Relaxed structures from a DFT study of the aqueous cleavage of the Si-N bond of SiF3-NH2 (a cluster model of silicon nitride) by HF; 3 further explicit waters

They can include metastable forms and fragments. Learned potentials proposed many of the starting structures.

The reactants' complex (4 F, 9 H, 1 N, 3 O and 1 Si atoms, singlet), relaxed in B3LYP-D4 in a continuum of water:
18
pbc="F F F"
F 1.476 -1.639 2.536
Si 1.107 -0.257 1.835
F 2.001 0.825 2.599
F 1.711 -0.327 0.366
N -0.479 0.287 1.907
F -0.429 -2.145 0.489
O 0.034 0.748 -2.433
O -0.401 -1.822 -1.904
O -0.889 2.164 -0.29
H -0.748 1.571 0.485
H -1.219 -0.363 1.642
H -0.405 -2.01 -0.523
H -0.301 1.297 -1.678
H -0.458 1.055 -3.21
H -0.234 -0.859 -2.127
H 0.329 -2.319 -2.307
H -0.749 0.849 2.716
H -0.347 2.946 -0.105

The products' complex (4 F, 9 H, 1 N, 3 O and 1 Si atoms, singlet), relaxed in B3LYP-D4 in a continuum of water:
18
pbc="F F F"
F -3.527 0.099 0.274
Si -2.174 -0.767 -0.016
F -1.754 -1.863 1.123
F -3.083 -1.941 -0.821
N 0.893 1.343 -1.347
F -1.263 0.412 0.817
O 0.932 -0.053 2.405
O -1.227 -0.488 -1.356
O 2.792 0.285 0.428
H 0.563 2.235 -0.963
H 1.274 1.506 -2.285
H 0.093 0.671 -1.4
H 3.124 -0.578 0.137
H 0.105 0.055 1.892
H 2.182 0.086 1.183
H -1.445 -1.014 -2.14
H 0.873 -0.939 2.792
H 1.641 0.95 -0.722

An intermediate (4 F, 9 H, 1 N, 3 O and 1 Si atoms, singlet), relaxed in B3LYP-D4 in a continuum of water:
18
pbc="F F F"
F 0.648 -1.158 -0.503
Si 1.034 -0.013 0.658
F 1.189 1.094 1.91
F 2.676 -0.312 0.572
N 0.888 -1.404 1.989
F 1.104 1.214 -0.505
O -0.279 1.072 -2.882
O -0.822 0.245 0.829
O -2.272 0.175 -1.274
H 1.201 -2.309 1.624
H 1.461 -1.202 2.814
H -1.081 1.043 1.32
H -0.407 1.96 -3.248
H -0.072 -1.537 2.322
H -1.639 0.481 -1.975
H -2.529 -0.726 -1.527
H 0.314 1.194 -2.111
H -1.414 0.184 -0.013

An intermediate (4 F, 9 H, 1 N, 3 O and 1 Si atoms, singlet), relaxed in B3LYP-D4 in a continuum of water:
18
pbc="F F F"
F 0.628 -2.315 -1.518
Si -0.636 -1.555 -0.702
F 0.197 -1.71 0.712
F -1.643 -2.786 -1.076
N -0.444 -0.095 -1.645
F -1.908 -0.813 0.18
O 2.324 0.167 1.251
O -1.462 1.635 1.42
O 0.67 1.679 -0.055
H 1.394 1.17 0.451
H -1.301 0.429 -1.829
H -1.745 0.747 1.116
H 3.166 -0.014 0.804
H 1.818 -0.664 1.189
H -0.107 1.785 0.599
H -1.321 1.547 2.375
H 0.083 -0.191 -2.514
H 0.288 0.984 -0.758

An intermediate (4 F, 9 H, 1 N, 3 O and 1 Si atoms, singlet), relaxed in B3LYP-D4 in a continuum of water:
18
pbc="F F F"
F 2.618 0.46 -1.882
Si 1.295 0.098 -1.022
F -0.118 0.8 -1.405
F 1.445 -0.866 0.274
N 1.638 1.577 0.118
F 0.942 -1.213 -2
O -0.566 1.442 1.935
O -1.545 -2.271 -1.125
O -1.834 -0.906 1.274
H 1.649 2.47 -0.386
H 2.536 1.505 0.608
H 0.889 1.64 0.843
H -1.043 0.619 1.663
H -1.195 2.16 1.771
H -1.507 -3.225 -0.96
H -0.687 -2.055 -1.536
H -2.791 -0.864 1.418
H -1.725 -1.373 0.411

An intermediate (4 F, 9 H, 1 N, 3 O and 1 Si atoms, singlet), relaxed in B3LYP-D4 in a continuum of water:
18
pbc="F F F"
F -0.974 -1.949 2.199
Si -0.452 -1.279 0.763
F 0.627 -2.469 0.528
F -1.938 -1.406 0.114
N -0.009 0.243 1.514
F -1.718 1.986 1.009
O 0.072 -0.632 -0.891
O 2.612 -0.237 -1.325
O -1.246 1.475 -1.664
H 0.821 0.698 1.126
H 0.094 0.198 2.531
H -0.437 0.17 -1.251
H -2.046 1.261 -2.17
H 1.06 -0.487 -1.058
H 3.138 -1.041 -1.181
H 2.979 0.413 -0.704
H -1.568 1.809 -0.799
H -1.015 1.247 1.259

An intermediate (4 F, 9 H, 1 N, 3 O and 1 Si atoms, singlet), relaxed in B3LYP-D4 in a continuum of water:
18
pbc="F F F"
F 0.642 1.659 1.435
Si 0.038 1.573 -0.114
F 0.212 3.175 -0.291
F -0.548 1.447 -1.668
N -1.5 0.813 0.527
F -0.874 -1.748 0.439
O 0.374 -1.514 -1.824
O 1.555 -1.339 1.265
O 1.239 0.401 -0.498
H -2.327 0.991 -0.055
H -1.727 1.082 1.491
H -1.349 -0.254 0.531
H -0.219 -1.32 -2.567
H -0.214 -1.755 -1.05
H 1.6 -1.062 2.194
H 0.61 -1.627 1.103
H 0.947 -0.316 -1.227
H 1.542 -0.207 0.309
